Relaxed surfaces of K2Pb2O3 (I213)

Miller indices refer to the conventional cell with roughly a = 8.4 Å. A slab's termination, or an adsorbate's site, needn't be the most stable one. Unless it was free, the lattice is the bulk crystal's, which may come from another functional.

A (100) slab (12 K, 18 O and 12 Pb atoms), relaxed in r2SCAN+rVV10 with the first 14 atoms held:
42
Lattice="8.4032 0 0 0 8.4032 0 0 0 26.6393" pbc="T T F"
K 6.082 6.082 11.982
K 2.321 6.523 11.982
O 4.557 0 12.202
O 3.846 4.202 12.202
K 2.321 1.881 12.422
K 6.082 2.321 12.422
O 0 2.101 13.947
Pb 0.082 4.284 14.22
Pb 8.321 8.321 14.22
O 6.302 4.557 14.303
O 2.101 8.048 14.303
Pb 4.12 4.284 14.385
Pb 4.284 8.321 14.385
O 4.202 2.101 14.658
K 1.685 1.912 7.995
K 6.718 2.289 7.995
O 8.128 0.105 8.205
O 0.275 4.097 8.205
K 6.719 6.153 8.34
K 1.684 6.452 8.34
O 4.202 6.302 9.708
Pb 4.292 0.062 10.038
Pb 4.112 4.139 10.038
O 2.149 0.323 10.112
O 6.254 3.879 10.112
Pb 8.342 0.098 10.317
Pb 0.061 4.104 10.317
O 0 6.302 10.473
K 1.864 1.871 16.124
K 6.539 2.33 16.124
O 8.02 0.076 16.382
O 0.383 4.125 16.382
K 6.475 6.138 16.579
K 1.928 6.466 16.579
O 2.184 0.263 18.187
O 6.219 3.939 18.187
O 4.202 6.302 18.227
Pb 8.367 0.023 18.544
Pb 0.036 4.179 18.544
O 0 6.302 18.516
Pb 4.48 4.407 19.173
Pb 3.923 8.198 19.173

A (100) slab (24 K, 36 O and 24 Pb atoms), relaxed in r2SCAN+rVV10:
84
Lattice="8.4032 0 0 0 16.8064 0 0 0 28.1648" pbc="T T F"
K 5.949 2.45 7.799
K 6.562 14.474 7.778
O 4.518 8.156 7.908
K 6.533 6.709 8.139
K 5.74 10.335 8.062
O 6.288 0.06 8.389
O 6.308 4.461 9.514
O 6.143 12.545 9.501
Pb 0.072 4.329 9.828
Pb 8.332 12.548 9.805
Pb 3.947 12.642 9.811
Pb 7.976 0.059 9.855
O 4.271 2.141 9.894
Pb 4.119 4.309 9.851
Pb 4.033 8.319 9.892
O 8.296 14.723 9.871
Pb 4.599 16.801 9.856
O 3.849 10.501 10.038
O 0.223 6.497 10.127
O 6.42 8.576 10.234
Pb 0.095 8.581 10.422
O 6.29 0.02 11.236
K 6.393 6.171 11.834
K 5.94 10.783 11.792
K 6.107 2.47 11.927
K 6.383 14.354 11.898
O 0.05 3.931 11.965
O 4.196 4.542 12.018
O 8.331 12.274 11.954
O 4.009 12.963 11.971
K 2.332 2.267 12.077
K 1.735 14.556 12.096
K 1.968 6.095 12.23
K 2.262 10.774 12.236
O 2.005 0.042 13.645
O 2.069 8.39 13.737
Pb 8.248 0.093 13.975
Pb 4.235 8.404 13.954
Pb 8.336 8.477 14.025
Pb 4.157 16.709 13.98
O 4.405 2.088 14.056
Pb 8.335 4.169 14.12
O 8.041 6.323 14.073
O 4.405 10.557 14.09
O 8.063 14.725 14.072
Pb 4.235 4.24 14.194
Pb 8.248 12.549 14.17
Pb 4.157 12.742 14.165
O 2.068 4.252 14.41
O 2.006 12.602 14.5
K 2.263 1.869 15.911
K 1.97 6.55 15.916
K 1.736 14.894 16.049
O 4.194 8.105 16.131
K 2.333 10.378 16.073
O 8.333 0.367 16.191
O 0.05 8.717 16.181
K 6.106 10.175 16.219
K 6.384 15.094 16.248
O 4.009 16.486 16.173
K 6.392 6.475 16.311
K 5.941 1.857 16.352
O 6.295 12.623 16.914
Pb 0.097 4.063 17.717
O 6.421 4.064 17.906
O 0.22 6.147 18.011
O 3.852 2.14 18.108
Pb 3.948 -0.002 18.334
Pb 8.333 0.095 18.341
Pb 4.036 4.322 18.256
Pb 0.073 8.315 18.316
Pb 4.121 8.337 18.299
O 4.274 10.505 18.259
Pb 7.983 12.584 18.291
Pb 4.607 12.65 18.297
O 8.302 14.727 18.275
O 6.143 0.092 18.643
O 6.31 8.182 18.632
O 6.299 12.581 19.761
K 6.538 5.933 20.005
K 5.75 2.305 20.08
O 4.526 4.482 20.239
K 5.957 10.192 20.35
K 6.569 14.974 20.37

A (301) slab (16 K, 24 O and 16 Pb atoms), relaxed in r2SCAN+rVV10 with the first 21 atoms held:
56
Lattice="8.4032 0 0 4.2016 13.2866 0 0 0 26.0501" pbc="T T F"
O 8.758 11.294 11.241
O 8.403 4.538 11.578
Pb 4.284 6.747 11.853
Pb 8.321 6.695 12.009
O 10.504 6.98 12.018
K 6.523 13.008 12.044
K 6.082 0.139 12.184
O 3.846 1.993 12.57
K 6.082 3.847 12.955
K 2.321 4.264 13.095
O 6.302 10.292 13.122
Pb 4.12 10.577 13.13
Pb 8.485 10.525 13.286
O 4.202 12.735 13.561
O 4.557 5.979 13.898
O 8.403 12.51 14.235
Pb 8.485 1.433 14.511
Pb 4.12 1.381 14.666
O 6.302 1.666 14.675
K 10.724 7.694 14.702
K 6.082 8.111 14.841
Pb 10.991 9.692 7.239
K 6.686 1.979 7.798
Pb 8.301 7.988 7.895
O 10.464 7.772 8.032
O 8.967 10.12 8.257
Pb 4.616 12.295 8.553
O 8.437 3.506 8.65
O 3.841 10.377 8.962
Pb 8.602 12.064 9.229
K 1.854 5.43 9.38
K 6.559 5.126 9.493
O 6.421 11.955 9.494
O 7.987 7.398 9.953
O 6.225 2.301 10.406
Pb 4.084 2.626 10.485
Pb 8.469 2.594 10.528
K 10.353 9.157 10.476
K 6.307 9.539 10.454
O 4.219 4.777 10.936
O 3.802 9.936 15.21
Pb 8.324 5.14 15.726
K 6.057 11.801 15.736
K 10.83 12.275 15.685
O 2.196 5.189 15.84
Pb 4.351 5.181 15.913
O 0.245 0.691 16.485
O 8.104 7.222 16.467
O 4.572 7.146 16.974
K 6.755 2.346 17.326
K 1.794 2.629 17.306
Pb 3.981 9.326 17.293
O 6.098 9.541 17.271
O 8.333 4.315 17.653
Pb 6.67 7.586 18.054
K 10.032 6.331 18.164

A (110) slab (16 K, 24 O and 16 Pb atoms), relaxed in r2SCAN+rVV10 with the first 22 atoms held:
56
Lattice="7.2774 0 0 -2.4258 13.7224 0 0 0 27.4439" pbc="T T F"
K 3.766 4.966 11.925
K -1.086 11.827 11.925
Pb 2.284 1.715 12.236
K 5.683 1.715 12.236
K 0.832 8.576 12.236
Pb 4.709 8.576 12.236
Pb 0.047 5.079 12.353
Pb 2.473 11.94 12.353
O 5.859 6.716 12.488
O 1.008 13.577 12.488
O 3.434 2.863 13.722
O -1.418 9.724 13.722
O 6.27 1.86 14.956
O 1.418 8.722 14.956
Pb 2.473 6.794 15.091
Pb -2.378 13.655 15.091
K 3.766 0.359 15.207
Pb 4.899 3.565 15.207
K -1.086 7.221 15.207
Pb 0.047 10.426 15.207
K 1.34 3.251 15.519
K 3.766 10.112 15.519
O 3.337 13.135 8.185
K 3.74 10.822 9.133
Pb 4.899 3.422 9.167
O 3.837 5.428 9.231
Pb 0.004 10.266 9.159
Pb 0.008 0.143 9.303
O -1.055 12.085 9.284
K 1.383 3.66 9.376
Pb 2.67 7.142 9.506
K 1.241 13.54 9.514
K -1.062 6.725 9.626
O 3.487 2.549 10.545
O -1.45 9.18 10.506
O 6.309 4.084 10.724
O 1.447 10.784 10.738
O 1.339 6.147 10.832
O 3.893 13.063 11.209
O 3.407 12.71 16.294
O 1 5.985 16.622
O 1.412 0.669 16.709
O 3.838 7.301 16.673
O 3.831 2.804 16.95
O -1.001 9.479 16.877
K 1.348 8.571 17.793
K 6.207 1.454 17.94
Pb -0.339 5 17.935
K 3.214 5.111 18.117
O 0.994 3.436 18.237
O 3.471 10.053 18.167
K -1.568 12.009 18.248
Pb 2.381 12.025 18.237
Pb 2.44 1.693 18.29
Pb 4.894 8.51 18.262
O 3.708 13.103 19.322

A (411) slab (24 K, 36 O and 24 Pb atoms), relaxed in r2SCAN+rVV10 with the first 34 atoms held:
84
Lattice="11.8839 0 0 -5.942 12.6048 0 0 0 28.3041" pbc="T T F"
K 0.311 11.831 11.741
O 5.691 1.864 12.44
K 2.971 2.468 12.42
O 7.427 6.884 12.364
Pb 0 8.321 12.408
Pb 5.826 8.376 12.602
K 8.602 2.027 12.732
O -1.485 9.922 12.684
O 1.737 9.567 12.936
O -4.708 10.041 13.103
K 5.942 4.682 13.203
Pb -2.971 11.341 13.476
O 3.222 5.139 13.598
Pb 3.087 11.177 13.592
K 0.311 4.829 13.722
O 1.485 12.486 14.344
Pb 0 1.318 14.389
O -0.251 7.466 14.421
K -2.971 8.07 14.401
Pb 5.826 1.373 14.582
O 10.398 2.919 14.665
K 2.66 7.63 14.712
O 1.737 2.564 14.916
O 7.176 3.038 15.084
K 0 10.284 15.184
Pb 8.913 4.338 15.456
Pb 3.087 4.174 15.572
O -2.72 10.741 15.579
K 6.253 10.431 15.703
O 1.485 5.484 16.325
O 11.633 0.463 16.402
K 8.913 1.067 16.382
Pb 5.942 6.921 16.369
Pb -0.116 6.975 16.563
K 0.085 0.727 8.05
Pb 5.949 9.788 8.518
O -0.203 3.367 8.718
K 9.079 3.807 8.687
K 2.557 3.554 8.905
O 4.594 11.359 8.946
O -4.229 11.062 9.217
K -0.195 6.023 9.339
Pb 8.75 0.027 9.494
O 1.328 11.232 9.461
O -2.696 6.271 9.782
K 6.418 6.25 9.854
Pb -2.816 12.398 9.943
O 1.728 1.385 10.19
Pb 5.903 2.713 10.445
O 5.737 8.811 10.466
K 2.939 9.524 10.456
Pb -0.03 2.789 10.728
O 4.446 4.376 10.686
K -3.234 8.834 10.682
O 7.606 3.933 10.964
O 1.3 4.505 11.109
K 5.836 11.713 11.327
Pb 3.011 5.792 11.544
Pb 9.021 5.483 11.725
O 3.24 12.208 11.691
O 4.525 8.494 16.52
K 2.738 0.662 16.568
O 1.263 8.56 16.894
O 7.631 8.228 16.978
K 0.103 3.261 17.216
Pb -2.797 9.785 17.544
Pb 2.909 9.937 17.468
K 6.09 3.191 17.582
O 9.241 3.685 17.551
K 2.876 6.833 18.408
O -4.24 11.242 18.441
Pb 11.733 0.006 18.505
K 8.591 6.129 18.465
O 5.667 6.203 18.529
O 4.518 0.637 18.565
O 7.532 1.316 18.619
O 1.424 1.47 18.834
K 5.828 8.987 19.115
Pb 0.393 12.305 19.195
O 3.355 9.16 19.298
Pb 8.944 2.738 19.499
Pb 2.795 0.177 19.872
O 7.387 4.23 19.946
Pb 5.649 5.235 20.395

A (301) slab (24 K, 36 O and 24 Pb atoms), relaxed in r2SCAN+rVV10 with the first 33 atoms held:
84
Lattice="8.4032 0 0 4.2016 13.2866 0 0 0 31.3648" pbc="T T F"
K 6.082 3.847 12.955
K 2.321 4.264 13.095
O 6.302 10.292 13.122
Pb 4.12 10.577 13.13
Pb 8.485 10.525 13.286
O 4.202 12.735 13.561
O 4.557 5.979 13.898
O 8.403 12.51 14.235
Pb 8.485 1.433 14.511
Pb 4.12 1.381 14.666
O 6.302 1.666 14.675
K 10.724 7.694 14.702
K 6.082 8.111 14.841
O 3.846 9.965 15.227
K 6.082 11.819 15.613
O 2.101 4.978 15.779
Pb 8.321 5.263 15.787
K 10.724 12.236 15.752
Pb 4.284 5.211 15.943
O 8.403 7.42 16.219
O 0.355 0.664 16.556
O 4.202 7.195 16.893
Pb 8.485 9.404 17.168
Pb 4.12 9.353 17.324
O 6.302 9.638 17.332
K 6.523 2.379 17.359
K 1.881 2.797 17.498
O 8.048 4.65 17.884
K 10.284 6.504 18.27
K 6.523 6.922 18.409
O 10.504 12.95 18.436
Pb 8.321 13.235 18.445
Pb 4.284 13.183 18.6
Pb 10.997 9.663 7.276
K 6.738 2.005 7.838
Pb 8.301 7.978 7.979
O 10.464 7.751 8.081
O 8.986 10.105 8.306
Pb 4.628 12.257 8.597
O 8.469 3.541 8.722
O 3.869 10.333 8.992
Pb 8.618 12.061 9.26
K 1.869 5.442 9.431
O 6.434 11.936 9.543
K 6.562 5.158 9.556
O 8.017 7.422 10.054
O 6.257 2.311 10.427
Pb 4.1 2.596 10.494
K 10.364 9.132 10.528
K 6.28 9.508 10.481
Pb 8.478 2.64 10.599
O 4.2 4.742 10.935
O 8.836 11.331 11.275
O 8.337 4.593 11.657
Pb 4.259 6.711 11.872
Pb 8.34 6.711 12.116
O 10.509 6.898 12.089
K 6.525 13.014 12.071
K 6.117 0.189 12.206
O 3.883 1.98 12.581
O 4.174 2.057 18.885
O 8.763 8.667 19.209
O 8.43 1.874 19.544
Pb 4.287 4.093 19.734
Pb 8.331 4.018 19.951
O 2.073 4.286 19.991
K 6.371 10.367 19.989
K 10.354 10.817 20.045
O 7.972 12.583 20.517
K 6.069 1.192 21.028
K 2.438 1.653 20.995
Pb 4.138 7.792 21.017
O 6.408 7.851 21.132
Pb 8.57 7.858 21.207
O 4.505 3.417 21.716
O 3.954 9.894 21.693
O 8.841 9.802 22.268
O 10.333 12.216 22.51
K 2.584 5.016 22.597
K 6.036 5.328 22.575
Pb 8.214 11.965 22.576
O 4.145 7.002 22.955
Pb 10.933 10.276 23.298
K 5.845 9 23.456
